Relaxed structures: Ta2Nb7

Films of Ta2Nb7 with (010) faces were cut to different thicknesses. Each has the bulk's composition, and bare surfaces. Indices refer to the conventional cell of the ordered crystal (C2/m). On the cubic axes of the simpler crystal in which Nb and Ta aren't told apart, (010) is of the type {110}. The in-plane lattice was held at the bulk's, and all atoms relaxed.

The (010) surface of Ta2Nb7 (C2/m), 4.6 Å film, relaxed in r2SCAN:
18
Lattice="12.6823 -0.0065 0 -0.1852 5.4861 0 0 0 15.3228" pbc="T T F"
Nb 10.531 0.894 6.546
Nb 1.966 4.585 6.546
Ta 7.744 0.302 6.646
Nb 0.637 1.511 6.592
Nb 3.46 2.168 6.612
Nb 6.249 2.74 6.562
Nb 9.037 3.311 6.612
Nb 11.86 3.969 6.592
Ta 4.753 5.177 6.646
Nb 2.789 0.571 8.711
Nb 5.612 1.229 8.731
Ta 11.187 2.431 8.677
Ta 1.31 3.049 8.677
Nb 6.885 4.251 8.731
Nb 9.708 4.908 8.711
Nb 0 0 8.761
Nb 8.399 1.839 8.777
Nb 4.098 3.641 8.777

The (010) surface of Ta2Nb7 (C2/m), 4.6 Å film, relaxed in PBEsol:
18
Lattice="12.5785 -0.0114 0 -0.1859 5.434 0 0 0 15.3228" pbc="T T F"
Ta 7.68 0.296 6.634
Nb 10.449 0.885 6.569
Nb 0.637 1.499 6.603
Nb 3.427 2.135 6.615
Nb 6.196 2.711 6.577
Nb 8.965 3.287 6.615
Nb 11.756 3.923 6.603
Nb 1.943 4.537 6.569
Ta 4.712 5.127 6.634
Nb 0 0 8.746
Nb 2.769 0.576 8.707
Nb 5.56 1.212 8.72
Ta 11.094 2.404 8.689
Ta 1.298 3.018 8.689
Nb 6.833 4.211 8.72
Nb 9.624 4.847 8.707
Nb 8.325 1.815 8.754
Nb 4.067 3.608 8.754

The (010) surface of Ta2Nb7 (C2/m), 7.0 Å film, relaxed in r2SCAN:
27
Lattice="12.6823 -0.0065 0 -0.1852 5.4861 0 0 0 17.6455" pbc="T T F"
Nb 10.538 0.904 6.535
Nb 6.249 2.74 6.517
Nb 1.959 4.576 6.535
Ta 7.745 0.304 6.588
Nb 0.628 1.521 6.57
Nb 3.445 2.163 6.564
Nb 9.052 3.316 6.564
Nb 11.869 3.959 6.57
Ta 4.752 5.175 6.588
Nb 0 0 8.823
Nb 2.802 0.581 8.823
Nb 5.609 1.23 8.823
Nb 8.391 1.831 8.823
Ta 11.181 2.431 8.823
Ta 1.316 3.049 8.823
Nb 4.106 3.648 8.823
Nb 6.888 4.249 8.823
Nb 9.695 4.899 8.823
Ta 7.745 0.304 11.058
Nb 10.538 0.904 11.11
Nb 0.628 1.521 11.076
Nb 3.445 2.163 11.082
Nb 6.249 2.74 11.129
Nb 9.052 3.316 11.082
Nb 11.869 3.959 11.076
Nb 1.959 4.576 11.11
Ta 4.752 5.175 11.058

The (010) surface of Ta2Nb7 (C2/m), 7.0 Å film, relaxed in PBEsol:
27
Lattice="12.5785 -0.0114 0 -0.1859 5.434 0 0 0 17.6455" pbc="T T F"
Nb 6.196 2.711 6.539
Ta 7.682 0.295 6.595
Nb 10.453 0.887 6.554
Nb 0.628 1.505 6.582
Nb 3.417 2.137 6.581
Nb 8.976 3.286 6.581
Nb 11.764 3.917 6.582
Nb 1.939 4.536 6.554
Ta 4.711 5.127 6.595
Nb 0 0 8.823
Nb 2.778 0.577 8.823
Nb 5.561 1.216 8.823
Nb 8.32 1.81 8.823
Ta 11.088 2.4 8.823
Ta 1.304 3.022 8.823
Nb 4.072 3.613 8.823
Nb 6.832 4.207 8.823
Nb 9.615 4.845 8.823
Ta 7.682 0.295 11.05
Nb 10.453 0.887 11.091
Nb 0.628 1.505 11.063
Nb 3.417 2.137 11.065
Nb 6.196 2.711 11.107
Nb 8.976 3.286 11.065
Nb 11.764 3.917 11.063
Nb 1.939 4.536 11.091
Ta 4.711 5.127 11.05

The (010) surface of Ta2Nb7 (C2/m), 9.3 Å film, relaxed in r2SCAN:
36
Lattice="12.6823 -0.0065 0 -0.1852 5.4861 0 0 0 19.9683" pbc="T T F"
Ta 7.747 0.306 6.635
Nb 10.54 0.904 6.56
Nb 0.629 1.518 6.594
Nb 3.445 2.163 6.607
Nb 6.249 2.74 6.565
Nb 9.053 3.317 6.607
Nb 11.868 3.961 6.594
Nb 1.957 4.575 6.56
Ta 4.75 5.174 6.635
Nb 0 0 8.794
Nb 2.811 0.585 8.805
Nb 5.613 1.224 8.818
Nb 8.388 1.836 8.82
Ta 11.182 2.436 8.796
Ta 1.315 3.043 8.796
Nb 4.109 3.644 8.82
Nb 6.885 4.256 8.818
Nb 9.686 4.894 8.805
Nb 10.543 0.898 11.148
Nb 1.954 4.582 11.148
Ta 7.749 0.297 11.173
Nb 0.636 1.516 11.15
Nb 3.437 2.155 11.164
Nb 6.249 2.74 11.174
Nb 9.06 3.325 11.164
Nb 11.861 3.964 11.15
Ta 4.748 5.183 11.173
Ta 11.184 2.428 13.333
Ta 1.314 3.052 13.333
Nb 0 0 13.403
Nb 2.804 0.577 13.361
Nb 5.619 1.222 13.375
Nb 8.391 1.829 13.409
Nb 4.106 3.651 13.409
Nb 6.878 4.258 13.375
Nb 9.693 4.902 13.361

The (010) surface of Ta2Nb7 (C2/m), 9.3 Å film, relaxed in PBEsol:
36
Lattice="12.5785 -0.0114 0 -0.1859 5.434 0 0 0 19.9683" pbc="T T F"
Ta 7.685 0.295 6.644
Nb 10.455 0.887 6.588
Nb 0.631 1.504 6.62
Nb 3.418 2.136 6.63
Nb 6.196 2.711 6.592
Nb 8.974 3.286 6.63
Nb 11.761 3.919 6.62
Nb 1.937 4.536 6.588
Ta 4.708 5.128 6.644
Nb 0 0 8.808
Nb 2.784 0.582 8.815
Nb 5.563 1.211 8.822
Nb 8.32 1.813 8.824
Ta 11.09 2.406 8.812
Ta 1.302 3.017 8.812
Nb 4.073 3.61 8.824
Nb 6.83 4.212 8.822
Nb 9.609 4.841 8.815
Nb 10.455 0.887 11.144
Nb 0.633 1.501 11.146
Nb 11.759 3.922 11.146
Nb 1.938 4.536 11.144
Ta 7.684 0.294 11.156
Nb 3.412 2.13 11.153
Nb 6.196 2.711 11.16
Nb 8.98 3.293 11.153
Ta 4.708 5.129 11.156
Nb 2.778 0.575 13.339
Nb 5.565 1.208 13.349
Ta 11.09 2.405 13.324
Ta 1.302 3.018 13.324
Nb 6.828 4.215 13.349
Nb 9.615 4.848 13.339
Nb 0 0 13.377
Nb 8.319 1.813 13.38
Nb 4.073 3.61 13.38
